Relaxed structures: In0.5Al0.5As/Hg0.1875Cd0.8125S on Hg0.3125Cd0.6875S(110)

Each layer is strained to the substrate's lattice, and an alloy is one quasirandom cell.

Bulk In0.5Al0.5As, strained in its (110) plane (8 Al, 16 As and 8 In atoms), relaxed in r2SCAN+rVV10:
32
Lattice="8.3113 0 0 0 11.754 0 0 0 8.2909" pbc="T T T"
As 6.232 4.293 0.931
As 2.184 10.286 0.93
As 2.076 4.409 1.039
In 4.191 5.929 1
In 8.273 5.929 0.998
As 6.12 10.175 1.037
Al 4.188 11.695 1.003
In 8.275 11.7 1
As 4.157 1.24 3.108
In 2.116 2.884 3.148
In 6.198 2.884 3.146
As 8.205 7.465 3.107
In 2.115 8.868 3.145
Al 6.201 8.861 3.142
As 0.002 1.353 3.215
As 4.269 7.35 3.215
As 2.184 4.525 5.184
Al 4.188 5.928 5.215
In 8.274 5.929 5.218
As 6.232 10.286 5.184
Al 4.186 11.701 5.212
Al 8.279 11.707 5.214
As 6.12 4.409 5.295
As 2.077 10.397 5.295
As 8.205 1.468 7.141
As 4.158 7.463 7.142
In 2.115 2.884 7.219
Al 6.201 2.885 7.222
Al 2.111 8.872 7.222
Al 6.203 8.867 7.224
As 4.268 1.355 7.252
As 0.001 7.578 7.253

Bulk Hg0.1875Cd0.8125S, strained in its (110) plane (Hg0.1875Cd0.8125S), relaxed in r2SCAN+rVV10:
{"group": "Pmm2", "cell": {"a": 8.293, "b": 8.311, "c": 11.754}, "sites": [["Cd", "1b", 0, 0.5, 0.0004], ["Cd", "1c", 0.5, 0, 0.4995], ["Cd", "1c", 0.5, 0, 0.9994], ["Cd", "1d", 0.5, 0.5, 0.4995], ["Cd", "1d", 0.5, 0.5, 0.9999], ["Cd", "4i", 0.2505, 0.25, 0.7502], ["Cd", "4i", 0.2511, 0.2505, 0.2496], ["Hg", "1a", 0, 0, 0.5003], ["Hg", "1a", 0, 0, 0.9999], ["Hg", "1b", 0, 0.5, 0.5002], ["S", "2e", 0.2521, 0, 0.6262], ["S", "2e", 0.2522, 0, 0.126], ["S", "2f", 0.2502, 0.5, 0.1248], ["S", "2f", 0.2521, 0.5, 0.6261], ["S", "2g", 0, 0.25, 0.3728], ["S", "2g", 0, 0.2521, 0.8741], ["S", "2h", 0.5, 0.2501, 0.3752], ["S", "2h", 0.5, 0.2501, 0.8755]]}

A superlattice of the two layers (16 Al, 32 As, 26 Cd, 6 Hg, 16 In and 32 S atoms), relaxed in r2SCAN:
128
Lattice="8.3113 0 0 0 11.754 0 0 0 33.1677" pbc="T T T"
As 6.235 4.415 1.017
As 2.077 4.465 0.996
As 2.192 10.394 0.992
In 8.296 0.004 1.124
Al 4.164 0.052 1.054
In 4.176 5.967 1.115
In 8.292 5.976 1.072
As 6.109 10.334 1.131
As 4.151 1.393 3.135
As 8.213 7.628 3.093
In 2.123 3.049 3.174
In 6.19 3.036 3.224
As 4.265 7.504 3.246
In 2.121 9.032 3.212
Al 6.199 9.021 3.194
As 0.005 1.523 3.258
Al 4.187 0.098 5.234
Al 8.279 0.107 5.247
As 2.182 4.683 5.218
Al 4.185 6.085 5.249
In 8.273 6.087 5.213
As 6.233 10.434 5.239
As 6.119 4.572 5.36
As 2.077 10.554 5.359
As 8.203 1.626 7.169
As 4.157 7.621 7.173
As 4.271 1.513 7.268
In 2.114 3.037 7.253
Al 6.202 3.043 7.278
As 0 7.727 7.262
Al 2.108 9.025 7.276
Al 6.205 9.019 7.271
Al 4.186 0.097 9.3
In 8.277 0.1 9.309
As 6.232 4.442 9.284
In 4.19 6.079 9.309
In 8.274 6.078 9.295
As 2.185 10.438 9.274
As 2.076 4.557 9.372
As 6.119 10.335 9.365
As 4.155 1.389 11.397
As 8.207 7.634 11.393
As 0.004 1.503 11.524
In 2.119 3.038 11.492
In 6.195 3.032 11.504
As 4.272 7.51 11.516
In 2.118 9.029 11.5
Al 6.201 9.022 11.467
Al 4.189 0.111 13.498
Al 8.28 0.097 13.512
As 2.181 4.702 13.525
Al 4.192 6.097 13.511
In 8.268 6.091 13.485
As 6.231 10.43 13.524
As 6.122 4.577 13.646
As 2.081 10.547 13.672
As 8.198 1.664 15.384
As 4.154 7.637 15.421
As 4.278 1.548 15.471
In 2.129 3.022 15.527
As 0 7.697 15.54
Al 6.186 3.065 15.59
Al 2.087 9.005 15.602
Al 6.222 8.993 15.563
Hg 8.3 0.081 17.369
Hg 0.009 5.945 17.391
Hg 4.14 5.973 17.355
S 6.224 4.266 17.517
S 6.223 10.133 17.534
Cd 4.163 11.699 17.517
S 2.079 10.157 17.565
S 2.08 4.342 17.666
Cd 6.239 2.759 19.608
Cd 2.071 8.613 19.65
Cd 6.236 8.624 19.641
S 0.002 1.295 19.667
S 4.152 1.301 19.669
Cd 2.071 2.768 19.674
S 4.159 7.181 19.675
S 8.303 7.177 19.709
S 2.079 4.234 21.747
S 6.231 4.223 21.692
Cd 4.158 5.694 21.725
S 2.081 10.119 21.703
S 6.228 10.12 21.703
Cd 4.155 11.587 21.746
Cd 8.31 11.57 21.726
Cd 8.307 5.688 21.754
S 4.157 1.286 23.831
S 8.31 1.301 23.789
Cd 2.082 2.755 23.807
Cd 6.228 2.76 23.77
S 4.158 7.186 23.786
S 8.308 7.193 23.804
Cd 2.08 8.65 23.779
Cd 6.232 8.658 23.786
S 2.08 4.219 25.882
S 6.232 4.212 25.858
Hg 4.159 5.726 25.887
Hg 8.309 5.719 25.897
S 2.096 10.103 25.866
S 6.215 10.097 25.884
Cd 4.158 11.594 25.925
Hg 8.309 11.581 25.886
Cd 6.228 2.766 27.937
Cd 2.079 8.641 27.936
S 4.158 1.292 28.018
S 8.31 1.312 27.979
Cd 2.084 2.762 27.951
S 0 7.181 28.001
S 4.157 7.18 27.997
Cd 6.235 8.645 27.967
S 2.086 4.219 30.029
S 6.229 4.225 30.018
S 2.08 10.133 29.994
S 6.234 10.129 30.034
Cd 0.001 11.575 30.034
Cd 0.004 5.683 30.06
Cd 4.155 5.692 30.06
Cd 4.157 11.572 30.098
S 8.309 1.324 32.108
Cd 6.24 2.828 32.143
S 4.164 7.248 32.089
S 8.304 7.28 32.063
Cd 2.091 8.761 32.143
Cd 2.082 2.822 32.162
Cd 6.222 8.787 32.206
S 4.17 1.265 32.26
